Relaxed structures from a DFT study of one Y atom on free-standing monolayer h-BN with a single B vacancy

They can include metastable forms and reference structures, such as a clean host or a free molecule. Learned potentials proposed many of the starting structures, and made any amorphous part.

A slab (B35N36Y), relaxed in r2SCAN+rVV10:
72
Lattice="14.9964 0 0 -7.4982 12.9873 0 0 0 14" pbc="T T F"
N -1.252 7.936 5.836
N 1.249 7.936 5.834
B -0.002 8.658 5.825
N -0.002 10.102 5.836
B 7.496 0.002 5.947
N -2.504 5.774 5.931
N -0.002 5.773 5.916
N 2.501 5.774 5.932
B -1.253 6.493 5.883
B 1.249 6.493 5.883
B 3.749 6.493 5.946
B 11.244 6.493 5.947
N -3.751 7.933 5.936
N 3.748 7.933 5.932
B -2.502 8.658 5.888
B 2.499 8.658 5.884
N -2.5 10.101 5.924
N 2.497 10.101 5.917
B -1.252 10.824 5.889
B 1.248 10.824 5.884
N -1.249 12.268 5.937
N 1.245 12.268 5.932
N 7.496 1.445 6.002
B 6.244 2.165 6.049
B 8.749 2.165 6.045
N 8.746 3.608 6.049
B 4.996 4.327 6.048
B 7.496 4.329 6.042
B 9.997 4.327 6.044
N 4.998 5.771 6.003
N 9.994 5.772 6.002
B 6.248 6.496 6.048
B 8.745 6.496 6.049
B 5.005 0 6.063
B 9.988 0 6.055
N 4.995 1.444 6.12
N 9.998 1.444 6.112
N 3.747 3.605 6.117
N 6.247 3.608 6.052
N 11.246 3.605 6.111
B -0.002 4.336 6.077
B 2.502 4.336 6.057
B 12.491 4.336 6.054
N 7.496 5.772 6.052
N 6.249 7.938 6.118
N 8.744 7.938 6.12
B 4.993 8.651 6.059
B 10 8.651 6.063
B -3.744 10.819 6.088
B 3.741 10.819 6.079
B 3.74 2.16 6.235
B 11.253 2.16 6.228
N -1.262 3.629 6.161
N 1.258 3.629 6.164
B 7.496 8.667 6.236
N -4.987 10.082 6.173
N 4.983 10.082 6.166
N -3.727 12.264 6.172
N 3.724 12.264 6.162
N 2.501 1.445 6.493
N 12.492 1.445 6.486
B -1.251 2.222 6.513
B 1.247 2.222 6.517
N 7.496 10.098 6.495
B -6.201 10.795 6.524
B 6.197 10.795 6.52
B -4.952 12.958 6.523
B 4.948 12.958 6.515
N -0.003 1.655 6.896
N -6.068 12.16 6.906
N 6.062 12.16 6.902
Y 14.992 0.004 8.175
